Relaxed crystal structures

Hf24GeSi7O64 (P-42m), relaxed in r2SCAN:
{"group": "P-42m", "cell": {"a": 9.875, "c": 10.389}, "sites": [["Hf", "1a", 0, 0, 0], ["Hf", "1d", 0.5, 0.5, 0], ["Hf", "2e", 0.5, 0, 0], ["Hf", "4n", 0.2485, 0.2485, 0.4992], ["Hf", "8o", 0.0007, 0.2499, 0.7511], ["Hf", "8o", 0.2499, 0.4992, 0.2502], ["Ge", "1b", 0.5, 0.5, 0.5], ["Si", "1c", 0, 0, 0.5], ["Si", "2f", 0.5, 0, 0.5], ["Si", "4n", 0.2502, 0.2502, 0.9996], ["O", "4n", 0.0948, 0.0948, 0.1606], ["O", "4n", 0.1009, 0.1009, 0.4157], ["O", "4n", 0.1487, 0.1487, 0.9158], ["O", "4n", 0.1557, 0.1557, 0.6617], ["O", "4n", 0.3479, 0.3479, 0.6585], ["O", "4n", 0.3511, 0.3511, 0.9148], ["O", "4n", 0.3919, 0.3919, 0.4103], ["O", "4n", 0.4048, 0.4048, 0.16], ["O", "8o", 0.0951, 0.4054, 0.8388], ["O", "8o", 0.1019, 0.3988, 0.5838], ["O", "8o", 0.1486, 0.3512, 0.0836], ["O", "8o", 0.1531, 0.3443, 0.338]]}

Hf24Si7CO64 (P-42m), relaxed in r2SCAN:
{"group": "P-42m", "cell": {"a": 9.838, "c": 10.376}, "sites": [["Hf", "1a", 0, 0, 0], ["Hf", "1d", 0.5, 0.5, 0], ["Hf", "2e", 0.5, 0, 0], ["Hf", "4n", 0.2478, 0.2478, 0.4973], ["Hf", "8o", 0.0019, 0.2493, 0.2495], ["Hf", "8o", 0.2493, 0.4981, 0.748], ["Si", "1b", 0.5, 0.5, 0.5], ["Si", "2f", 0.5, 0, 0.5], ["Si", "4n", 0.2505, 0.2505, 0.9993], ["C", "1c", 0, 0, 0.5], ["O", "4n", 0.0872, 0.0872, 0.5752], ["O", "4n", 0.0947, 0.0947, 0.8378], ["O", "4n", 0.1485, 0.1485, 0.0829], ["O", "4n", 0.1596, 0.1596, 0.3352], ["O", "4n", 0.3464, 0.3464, 0.3392], ["O", "4n", 0.3518, 0.3518, 0.0836], ["O", "4n", 0.3977, 0.3977, 0.5836], ["O", "4n", 0.4047, 0.4047, 0.8378], ["O", "8o", 0.0957, 0.4053, 0.161], ["O", "8o", 0.1021, 0.4001, 0.4151], ["O", "8o", 0.1485, 0.3513, 0.9148], ["O", "8o", 0.1534, 0.3406, 0.659]]}

Hf24SnSi7O64 (P-42m), relaxed in r2SCAN:
{"group": "P-42m", "cell": {"a": 9.9, "c": 10.395}, "sites": [["Hf", "1a", 0, 0, 0], ["Hf", "1d", 0.5, 0.5, 0], ["Hf", "2e", 0.5, 0, 0], ["Hf", "4n", 0.2461, 0.2461, 0.4966], ["Hf", "8o", 0.0026, 0.2494, 0.7532], ["Hf", "8o", 0.2496, 0.4972, 0.2506], ["Sn", "1b", 0.5, 0.5, 0.5], ["Si", "1c", 0, 0, 0.5], ["Si", "2f", 0.5, 0, 0.5], ["Si", "4n", 0.2507, 0.2507, 0.9989], ["O", "4n", 0.0945, 0.0945, 0.1597], ["O", "4n", 0.1001, 0.1001, 0.4152], ["O", "4n", 0.1491, 0.1491, 0.9155], ["O", "4n", 0.1575, 0.1575, 0.6624], ["O", "4n", 0.3506, 0.3506, 0.9126], ["O", "4n", 0.3543, 0.3543, 0.6535], ["O", "4n", 0.3817, 0.3817, 0.4019], ["O", "4n", 0.4044, 0.4044, 0.158], ["O", "8o", 0.0953, 0.4062, 0.8388], ["O", "8o", 0.1033, 0.3993, 0.5831], ["O", "8o", 0.1486, 0.3432, 0.3362], ["O", "8o", 0.1488, 0.3512, 0.0827]]}
